Relaxed structures from a DFT study of Mn substituting for Ru at the metastable form of the coincidence interface of RuAl(110) with O-terminated α-quartz SiO2(0001)

They can include metastable forms and reference structures, such as a clean host or a free molecule. Learned potentials proposed many of the starting structures, and made any amorphous part.

A slab (Al66MnO72Ru65Si30, net moment 7.6 μB), relaxed in r2SCAN with the first 38 atoms held:
234
Lattice="0 8.4365 0 -14.9137 0 0 0 0 36.83" pbc="T T F"
Si -7.109 1.477 15.143
Si -12.149 1.539 15.18
Si -4.589 5.694 15.153
Si -9.642 5.775 15.157
Si -14.53 5.957 15.245
Si -2.191 1.655 15.305
O -5.841 2.028 15.995
O -3.254 6.054 16.011
O -13.243 0.809 16.136
O -10.845 1.827 16.102
O -10.687 4.999 16.139
O -5.65 5.104 16.231
O -13.221 6.101 16.18
O -8.434 6.204 16.172
O -8.008 0.705 16.287
O -0.905 1.721 16.315
O -3.345 1.263 16.419
O -0.666 5.483 16.441
Al -2.251 5.518 17.443
Al -5.066 1.272 17.483
Al -14.29 1.354 17.501
Ru -9.938 3.483 17.603
Ru -6.444 3.463 17.618
Al -10.987 1.09 17.748
Al -8.128 5.328 17.744
Al -11.145 5.762 17.732
Ru -9.379 7.643 17.661
Ru -12.75 7.711 17.687
Ru -3.587 7.673 17.713
Al -8.199 1.656 17.82
Ru -0.695 3.489 17.815
Al -14.022 5.457 17.786
Ru -6.732 7.784 17.778
Al -2.129 1.328 17.915
Ru -3.637 3.45 17.902
Al -5.231 5.747 17.865
Ru -0.716 7.587 17.907
Ru -12.616 3.34 17.99
O -3.821 2.892 6.539
O -10.696 7.763 6.499
O -8.73 2.832 6.586
O -1.264 7.031 6.573
O -6.332 7.066 6.593
O -13.501 3.03 6.668
O -9.629 2.012 7.648
O -4.758 2.113 7.599
O -12.022 5.124 7.562
O -2.284 6.342 7.618
O -7.227 6.279 7.684
O -12.546 6.459 7.765
Si -13.149 3.914 7.93
Si -11.302 7.564 7.981
Si -8.737 3.278 8.139
Si -3.821 3.35 8.089
Si -6.303 7.538 8.138
Si -1.308 7.548 8.105
O -1.894 0.548 8.483
O -12.093 0.378 8.633
O -4.468 4.713 8.589
O -6.963 0.452 8.654
O -9.454 4.586 8.672
O -14.401 4.665 8.665
O -12.457 2.997 9.1
O -7.486 2.982 9.123
O -2.607 3.001 9.09
O -10.189 7.081 9.075
O -5.052 7.221 9.112
O -0.148 7.215 9.168
Si -12.057 1.571 9.706
Si -2.03 1.615 9.683
Si -4.547 5.823 9.748
Si -6.998 1.593 9.786
Si -14.495 5.815 9.77
Si -9.589 5.758 9.76
O -10.559 1.695 10.327
O -0.614 1.909 10.382
O -8.135 6.031 10.436
O -5.544 1.826 10.461
O -13.073 6.062 10.488
O -3.118 6.085 10.458
O -3.047 1.03 10.809
O -8.038 1.141 10.942
O -13.062 1.203 10.947
O -5.605 5.308 10.86
O -0.611 5.37 10.947
O -10.582 5.278 10.954
Si -9.539 1.323 11.506
Si -4.471 1.254 11.524
Si -7.061 5.505 11.523
Si -14.528 1.446 11.556
Si -12.03 5.561 11.597
Si -2.06 5.598 11.58
O -4.973 8.287 12.148
O -7.489 4.095 12.196
O -2.527 4.18 12.2
O -9.949 8.375 12.235
O -0.192 0.1 12.255
O -12.524 4.218 12.346
O -9.568 2.526 12.597
O -4.301 2.311 12.748
O -14.515 2.57 12.732
O -6.953 6.621 12.694
O -11.962 6.725 12.718
O -2 6.704 12.778
Si -8.538 3.542 13.298
Si -3.448 3.535 13.341
Si -5.948 7.715 13.303
Si -10.984 7.83 13.34
Si -13.545 3.64 13.443
Si -1.098 7.883 13.409
O -6.798 0.495 13.923
O -11.862 0.619 13.9
O -4.43 4.652 13.942
O -9.295 4.821 13.919
O -14.431 4.823 14.111
O -2.047 0.528 14.164
O -7.825 2.78 14.526
O -5.09 7.087 14.512
O -2.517 3.05 14.593
O -10.2 7.173 14.586
O -0.129 7.316 14.581
O -12.749 2.947 14.667
Ru -6.611 1.344 19.706
Ru -12.629 1.456 19.654
Ru -3.617 5.54 19.72
Ru -9.619 5.591 19.741
Ru -0.626 1.335 19.805
Ru -9.633 1.359 19.781
Ru -3.717 1.394 19.789
Al -8.133 3.476 19.764
Ru -12.594 5.539 19.767
Ru -6.674 5.6 19.784
Ru -0.726 5.642 19.75
Al -11.116 7.683 19.752
Al -5.125 7.683 19.808
Al -14.216 3.524 19.938
Al -10.998 3.501 19.914
Al -5.223 3.501 19.858
Al -2.122 3.451 19.903
Al -14.035 7.693 19.859
Al -8.157 7.698 19.861
Al -2.237 7.738 19.888
Al -8.109 1.348 21.876
Al -14.082 1.366 21.925
Al -11.137 1.379 21.884
Al -5.175 1.374 21.918
Al -2.176 1.358 21.903
Ru -12.609 3.483 21.932
Ru -9.586 3.464 21.94
Ru -6.667 3.483 21.919
Ru -3.668 3.47 21.936
Al -14.118 5.592 21.899
Al -11.094 5.577 21.896
Al -8.157 5.604 21.901
Al -5.131 5.577 21.876
Al -2.183 5.592 21.924
Ru -12.588 7.69 21.895
Ru -9.648 7.703 21.905
Ru -6.631 7.687 21.917
Ru -3.679 7.695 21.931
Ru -0.673 7.695 21.932
Ru -0.696 3.474 21.985
Ru -12.603 1.366 24.013
Ru -9.626 1.372 24.002
Ru -6.648 1.364 24.023
Ru -3.657 1.366 24.029
Ru -0.69 1.369 24.031
Al -11.118 3.477 24.031
Al -5.152 3.468 24.036
Ru -12.613 5.582 23.997
Ru -9.621 5.578 24.023
Ru -6.635 5.58 24.005
Ru -3.671 5.586 24.031
Ru -0.688 5.582 24.031
Al -14.094 7.695 24.032
Al -11.126 7.69 24.023
Al -8.146 7.69 24.009
Al -5.148 7.697 24.034
Al -2.17 7.69 24.042
Al -14.092 3.473 24.063
Al -8.122 3.476 24.058
Al -2.192 3.477 24.079
Al -14.106 1.366 26.111
Al -11.125 1.369 26.098
Al -8.13 1.361 26.093
Al -5.146 1.366 26.13
Al -14.098 5.585 26.1
Al -11.142 5.581 26.082
Al -8.088 5.582 26.11
Al -5.168 5.579 26.132
Ru -12.614 7.697 26.149
Ru -9.649 7.686 26.127
Ru -6.636 7.691 26.11
Ru -3.662 7.696 26.144
Ru -0.68 7.693 26.15
Al -2.18 1.369 26.164
Ru -12.591 3.473 26.158
Ru -9.597 3.481 26.177
Ru -6.649 3.467 26.181
Ru -3.685 3.473 26.169
Ru -0.685 3.475 26.168
Al -2.193 5.581 26.165
Al -8.151 7.713 28.103
Ru -9.647 1.339 28.225
Ru -6.663 1.375 28.25
Al -14.086 3.474 28.195
Al -2.166 3.487 28.196
Ru -9.659 5.624 28.191
Al -14.075 7.698 28.213
Al -5.134 7.662 28.194
Al -2.197 7.685 28.186
Ru -0.65 1.343 28.334
Ru -12.597 1.388 28.292
Al -11.022 3.474 28.254
Mn -8.113 3.487 28.284
Al -5.206 3.49 28.292
Ru -12.589 5.565 28.273
Ru -6.659 5.612 28.342
Ru -3.705 5.561 28.31
Ru -0.633 5.607 28.308
Al -11.213 7.704 28.274
Ru -3.693 1.389 28.364
Al -2.176 5.574 30.136
Al -5.236 0.976 30.231
Al -8.173 1.332 30.239
Al -2.151 1.377 30.176
Ru -6.889 7.564 30.197
Ru -11.06 1.314 30.293
Al -14.071 1.726 30.294
Ru -12.376 3.49 30.328
Al -14.069 5.246 30.269
Al -8.331 5.432 30.275
Ru -11.055 5.656 30.27
Ru -9.588 7.678 30.266

A slab (Al66MnO72Ru65Si30, net moment 4.5 μB), relaxed in r2SCAN with the first 38 atoms held:
234
Lattice="0 8.4365 0 -14.9137 0 0 0 0 36.83" pbc="T T F"
Si -7.109 1.477 15.143
Si -12.149 1.539 15.18
Si -4.589 5.694 15.153
Si -9.642 5.775 15.157
Si -14.53 5.957 15.245
Si -2.191 1.655 15.305
O -5.841 2.028 15.995
O -3.254 6.054 16.011
O -13.243 0.809 16.136
O -10.845 1.827 16.102
O -10.687 4.999 16.139
O -5.65 5.104 16.231
O -13.221 6.101 16.18
O -8.434 6.204 16.172
O -8.008 0.705 16.287
O -0.905 1.721 16.315
O -3.345 1.263 16.419
O -0.666 5.483 16.441
Al -2.251 5.518 17.443
Al -5.066 1.272 17.483
Al -14.29 1.354 17.501
Ru -9.938 3.483 17.603
Ru -6.444 3.463 17.618
Al -10.987 1.09 17.748
Al -8.128 5.328 17.744
Al -11.145 5.762 17.732
Ru -9.379 7.643 17.661
Ru -12.75 7.711 17.687
Ru -3.587 7.673 17.713
Al -8.199 1.656 17.82
Ru -0.695 3.489 17.815
Al -14.022 5.457 17.786
Ru -6.732 7.784 17.778
Al -2.129 1.328 17.915
Ru -3.637 3.45 17.902
Al -5.231 5.747 17.865
Ru -0.716 7.587 17.907
Ru -12.616 3.34 17.99
O -3.82 2.892 6.539
O -10.694 7.764 6.499
O -8.731 2.829 6.587
O -1.263 7.032 6.572
O -6.329 7.068 6.592
O -13.499 3.032 6.667
O -4.757 2.113 7.598
O -12.02 5.124 7.566
O -2.283 6.343 7.617
O -9.63 2.011 7.652
O -7.224 6.28 7.682
O -12.546 6.459 7.763
Si -13.149 3.914 7.931
Si -11.301 7.564 7.981
Si -8.736 3.277 8.14
Si -3.82 3.35 8.088
Si -6.301 7.539 8.137
Si -1.307 7.549 8.104
O -1.893 0.548 8.483
O -12.092 0.378 8.632
O -4.467 4.714 8.588
O -6.961 0.453 8.653
O -9.452 4.587 8.671
O -14.402 4.666 8.664
O -12.459 2.996 9.101
O -7.485 2.982 9.123
O -2.606 3.001 9.09
O -10.19 7.081 9.075
O -5.051 7.221 9.111
O -0.147 7.215 9.167
Si -12.057 1.571 9.707
Si -2.03 1.615 9.683
Si -4.547 5.823 9.748
Si -6.997 1.594 9.786
Si -14.495 5.815 9.769
Si -9.589 5.758 9.759
O -10.56 1.694 10.328
O -0.613 1.909 10.381
O -8.135 6.032 10.436
O -5.543 1.826 10.461
O -13.072 6.061 10.486
O -3.117 6.084 10.458
O -3.046 1.03 10.809
O -8.038 1.141 10.941
O -13.062 1.202 10.948
O -5.605 5.308 10.859
O -0.61 5.372 10.947
O -10.581 5.277 10.953
Si -9.539 1.324 11.506
Si -4.47 1.254 11.524
Si -7.06 5.506 11.522
Si -14.528 1.446 11.556
Si -12.029 5.561 11.596
Si -2.06 5.598 11.58
O -4.972 8.287 12.149
O -7.488 4.096 12.196
O -2.526 4.18 12.2
O -9.947 8.376 12.236
O -0.193 0.1 12.255
O -12.524 4.219 12.346
O -9.568 2.527 12.596
O -4.301 2.311 12.748
O -14.515 2.57 12.732
O -6.952 6.622 12.693
O -11.961 6.726 12.716
O -2 6.704 12.778
Si -8.537 3.542 13.297
Si -3.447 3.536 13.341
Si -5.947 7.715 13.303
Si -10.984 7.83 13.339
Si -13.544 3.64 13.443
Si -1.098 7.883 13.409
O -6.798 0.495 13.922
O -11.862 0.619 13.9
O -4.43 4.652 13.942
O -9.295 4.821 13.919
O -14.431 4.823 14.111
O -2.048 0.527 14.164
O -7.825 2.78 14.526
O -5.09 7.087 14.512
O -2.517 3.05 14.593
O -10.201 7.172 14.587
O -0.129 7.316 14.581
O -12.749 2.947 14.666
Ru -6.613 1.346 19.706
Ru -12.628 1.455 19.654
Ru -3.616 5.539 19.717
Ru -9.619 5.59 19.742
Ru -0.625 1.334 19.804
Ru -9.634 1.36 19.781
Ru -3.716 1.394 19.787
Al -8.134 3.476 19.766
Ru -12.593 5.539 19.767
Ru -6.675 5.599 19.783
Ru -0.724 5.642 19.751
Al -11.115 7.683 19.753
Al -5.129 7.683 19.808
Al -14.214 3.523 19.938
Al -10.999 3.501 19.915
Al -5.224 3.501 19.857
Al -2.12 3.45 19.902
Al -14.033 7.692 19.86
Al -8.158 7.698 19.86
Al -2.236 7.737 19.886
Al -8.115 1.349 21.877
Al -14.079 1.366 21.924
Al -11.134 1.379 21.887
Al -5.175 1.373 21.912
Al -2.176 1.357 21.9
Ru -12.607 3.482 21.933
Ru -9.588 3.465 21.939
Ru -6.668 3.482 21.916
Ru -3.668 3.469 21.931
Al -14.113 5.591 21.902
Al -11.094 5.576 21.9
Al -8.161 5.603 21.904
Al -5.133 5.576 21.874
Al -2.182 5.591 21.92
Ru -12.587 7.691 21.9
Ru -9.649 7.702 21.91
Ru -6.635 7.687 21.919
Ru -3.679 7.694 21.926
Ru -0.67 7.694 21.931
Ru -0.694 3.474 21.984
Ru -12.604 1.363 24.016
Ru -9.631 1.376 24.01
Ru -6.647 1.369 24.015
Ru -3.658 1.363 24.022
Ru -0.69 1.369 24.026
Al -11.119 3.477 24.035
Al -5.149 3.469 24.03
Ru -12.607 5.586 24.006
Ru -9.624 5.573 24.034
Ru -6.639 5.574 24.004
Ru -3.67 5.586 24.024
Ru -0.688 5.581 24.026
Al -14.092 7.693 24.037
Al -11.123 7.691 24.035
Al -8.156 7.691 24.015
Al -5.148 7.695 24.025
Al -2.17 7.689 24.037
Al -14.084 3.474 24.063
Al -8.127 3.475 24.062
Al -2.196 3.476 24.073
Al -8.126 1.35 26.077
Al -14.112 1.366 26.107
Al -11.126 1.372 26.098
Al -5.148 1.366 26.114
Al -14.104 5.585 26.095
Al -11.128 5.581 26.1
Al -8.102 5.593 26.113
Al -5.166 5.574 26.114
Ru -6.627 7.686 26.1
Ru -3.661 7.696 26.135
Ru -0.684 7.691 26.147
Al -2.183 1.368 26.157
Ru -12.581 3.477 26.166
Ru -9.571 3.48 26.212
Ru -6.665 3.466 26.189
Ru -3.689 3.469 26.166
Ru -0.689 3.475 26.156
Al -2.197 5.579 26.159
Ru -12.617 7.696 26.165
Ru -9.66 7.692 26.16
Al -8.125 7.72 28.079
Ru -9.65 1.337 28.232
Ru -6.654 1.357 28.218
Al -14.103 3.474 28.179
Al -2.165 3.485 28.189
Al -14.093 7.701 28.216
Al -5.125 7.659 28.193
Al -2.206 7.68 28.179
Ru -0.665 1.342 28.334
Ru -12.61 1.398 28.272
Al -11.001 3.486 28.263
Al -5.223 3.479 28.285
Ru -12.6 5.568 28.257
Ru -9.661 5.649 28.257
Ru -6.642 5.621 28.301
Ru -3.719 5.551 28.298
Ru -0.642 5.604 28.308
Al -11.24 7.712 28.329
Ru -3.706 1.388 28.352
Ru -8.082 3.489 28.423
Al -2.193 5.577 30.129
Al -5.235 0.963 30.227
Al -2.175 1.36 30.172
Al -8.151 1.519 30.224
Al -14.067 5.238 30.249
Ru -6.919 7.598 30.191
Ru -11.035 1.328 30.27
Al -14.077 1.713 30.27
Ru -12.355 3.473 30.322
Al -8.216 5.242 30.265
Ru -11.109 5.67 30.285
Mn -9.466 7.638 30.446

A slab (Al66MnO72Ru65Si30, net moment 8.3 μB), relaxed in r2SCAN with the first 38 atoms held:
234
Lattice="0 8.4365 0 -14.9137 0 0 0 0 36.83" pbc="T T F"
Si -7.109 1.477 15.143
Si -12.149 1.539 15.18
Si -4.589 5.694 15.153
Si -9.642 5.775 15.157
Si -14.53 5.957 15.245
Si -2.191 1.655 15.305
O -5.841 2.028 15.995
O -3.254 6.054 16.011
O -13.243 0.809 16.136
O -10.845 1.827 16.102
O -10.687 4.999 16.139
O -5.65 5.104 16.231
O -13.221 6.101 16.18
O -8.434 6.204 16.172
O -8.008 0.705 16.287
O -0.905 1.721 16.315
O -3.345 1.263 16.419
O -0.666 5.483 16.441
Al -2.251 5.518 17.443
Al -5.066 1.272 17.483
Al -14.29 1.354 17.501
Ru -9.938 3.483 17.603
Ru -6.444 3.463 17.618
Al -10.987 1.09 17.748
Al -8.128 5.328 17.744
Al -11.145 5.762 17.732
Ru -9.379 7.643 17.661
Ru -12.75 7.711 17.687
Ru -3.587 7.673 17.713
Al -8.199 1.656 17.82
Ru -0.695 3.489 17.815
Al -14.022 5.457 17.786
Ru -6.732 7.784 17.778
Al -2.129 1.328 17.915
Ru -3.637 3.45 17.902
Al -5.231 5.747 17.865
Ru -0.716 7.587 17.907
Ru -12.616 3.34 17.99
O -3.819 2.894 6.538
O -10.695 7.763 6.499
O -8.73 2.831 6.588
O -1.264 7.033 6.573
O -6.33 7.068 6.593
O -13.499 3.031 6.668
O -4.758 2.115 7.596
O -12.022 5.124 7.564
O -2.284 6.344 7.617
O -9.629 2.012 7.651
O -7.226 6.28 7.683
O -12.546 6.459 7.766
Si -13.149 3.914 7.931
Si -11.302 7.564 7.981
Si -8.737 3.278 8.14
Si -3.82 3.351 8.088
Si -6.303 7.539 8.137
Si -1.308 7.549 8.105
O -1.893 0.549 8.483
O -12.093 0.378 8.632
O -4.467 4.714 8.588
O -6.962 0.454 8.653
O -9.453 4.588 8.671
O -14.401 4.666 8.665
O -12.459 2.996 9.101
O -7.486 2.983 9.124
O -2.607 3.001 9.09
O -10.189 7.082 9.075
O -5.052 7.222 9.112
O -0.148 7.216 9.168
Si -12.057 1.571 9.707
Si -2.03 1.615 9.683
Si -4.547 5.823 9.748
Si -6.998 1.594 9.787
Si -14.495 5.815 9.77
Si -9.589 5.759 9.759
O -10.56 1.695 10.328
O -0.614 1.91 10.382
O -8.135 6.032 10.437
O -5.544 1.826 10.461
O -13.073 6.064 10.488
O -3.118 6.085 10.459
O -3.046 1.03 10.809
O -8.038 1.14 10.941
O -13.062 1.202 10.947
O -5.606 5.308 10.86
O -0.611 5.371 10.947
O -10.583 5.278 10.954
Si -9.539 1.323 11.506
Si -4.471 1.254 11.524
Si -7.061 5.506 11.523
Si -14.529 1.446 11.556
Si -12.031 5.562 11.596
Si -2.061 5.599 11.58
O -4.973 8.287 12.148
O -7.488 4.095 12.197
O -2.527 4.18 12.199
O -9.949 8.375 12.235
O -0.193 0.1 12.254
O -12.525 4.218 12.345
O -9.568 2.526 12.596
O -4.301 2.311 12.748
O -14.515 2.569 12.732
O -6.952 6.622 12.694
O -11.962 6.724 12.719
O -2 6.703 12.778
Si -8.537 3.542 13.298
Si -3.448 3.535 13.341
Si -5.947 7.715 13.303
Si -10.984 7.83 13.34
Si -13.545 3.64 13.443
Si -1.098 7.883 13.409
O -6.798 0.495 13.922
O -11.862 0.619 13.9
O -4.43 4.652 13.942
O -9.295 4.821 13.919
O -14.431 4.823 14.111
O -2.048 0.527 14.164
O -7.826 2.78 14.526
O -5.089 7.087 14.512
O -2.517 3.05 14.592
O -10.2 7.173 14.587
O -0.129 7.316 14.581
O -12.748 2.947 14.666
Ru -6.613 1.346 19.709
Ru -12.629 1.454 19.655
Ru -3.617 5.541 19.72
Ru -9.619 5.59 19.741
Ru -0.726 5.641 19.75
Ru -0.626 1.335 19.806
Ru -9.633 1.36 19.782
Ru -3.715 1.392 19.793
Al -8.132 3.476 19.764
Ru -12.594 5.539 19.766
Ru -6.674 5.599 19.783
Al -11.116 7.684 19.751
Al -5.127 7.685 19.806
Al -14.215 3.522 19.937
Al -10.999 3.5 19.915
Al -5.221 3.5 19.858
Al -2.125 3.45 19.9
Al -14.034 7.693 19.857
Al -8.156 7.698 19.858
Al -2.238 7.738 19.886
Al -8.112 1.346 21.881
Al -14.08 1.367 21.928
Al -11.136 1.379 21.887
Al -5.178 1.373 21.921
Al -2.173 1.358 21.907
Ru -12.608 3.481 21.932
Ru -9.584 3.463 21.94
Ru -6.669 3.481 21.919
Ru -3.668 3.468 21.935
Al -14.116 5.591 21.9
Al -11.095 5.575 21.895
Al -8.156 5.603 21.901
Al -5.132 5.576 21.874
Al -2.184 5.591 21.923
Ru -12.59 7.69 21.894
Ru -9.648 7.702 21.903
Ru -6.632 7.686 21.914
Ru -3.678 7.695 21.929
Ru -0.671 7.694 21.928
Ru -0.696 3.474 21.984
Ru -12.603 1.368 24.021
Ru -9.631 1.373 24.016
Ru -6.654 1.37 24.031
Ru -3.657 1.363 24.027
Ru -0.685 1.372 24.037
Al -11.117 3.476 24.03
Al -5.151 3.465 24.035
Ru -12.61 5.583 23.997
Ru -9.624 5.573 24.023
Ru -6.632 5.57 24.005
Ru -3.672 5.587 24.028
Ru -0.687 5.582 24.028
Al -14.095 7.696 24.029
Al -11.13 7.691 24.014
Al -8.144 7.689 23.998
Al -5.151 7.696 24.023
Al -2.164 7.691 24.034
Al -14.088 3.474 24.061
Al -8.127 3.474 24.067
Al -2.195 3.476 24.078
Al -8.151 1.35 26.114
Al -14.092 1.371 26.135
Al -11.126 1.373 26.121
Al -5.144 1.366 26.122
Al -14.098 5.591 26.096
Al -11.135 5.579 26.087
Al -8.09 5.587 26.097
Al -5.171 5.572 26.126
Ru -12.616 7.697 26.137
Ru -9.658 7.673 26.108
Ru -6.631 7.691 26.099
Ru -3.655 7.695 26.128
Ru -0.68 7.699 26.147
Al -2.181 1.375 26.165
Ru -12.582 3.486 26.154
Ru -9.582 3.483 26.208
Ru -6.672 3.458 26.206
Ru -3.694 3.471 26.17
Ru -0.682 3.479 26.163
Al -2.194 5.578 26.158
Al -8.164 7.718 28.054
Ru -9.656 1.335 28.249
Ru -6.631 1.338 28.239
Al -14.085 3.491 28.192
Al -2.16 3.488 28.19
Ru -9.654 5.607 28.198
Al -5.11 7.647 28.169
Al -14.066 7.711 28.216
Al -11.203 7.715 28.25
Al -2.206 7.689 28.179
Ru -0.663 1.348 28.332
Ru -12.607 1.395 28.303
Al -11.03 3.464 28.275
Al -5.229 3.488 28.303
Ru -3.708 5.548 28.302
Ru -12.582 5.581 28.258
Ru -6.659 5.622 28.318
Ru -0.639 5.621 28.295
Ru -3.703 1.393 28.363
Ru -8.101 3.453 28.423
Al -2.182 5.585 30.128
Ru -6.923 7.515 30.145
Al -5.22 0.89 30.238
Al -8.142 1.436 30.211
Al -2.158 1.37 30.173
Al -14.09 5.295 30.249
Ru -9.486 7.622 30.232
Al -14.085 1.77 30.281
Ru -12.43 3.566 30.337
Al -8.313 5.223 30.274
Ru -11.041 5.723 30.258
Mn -11.124 1.255 30.375
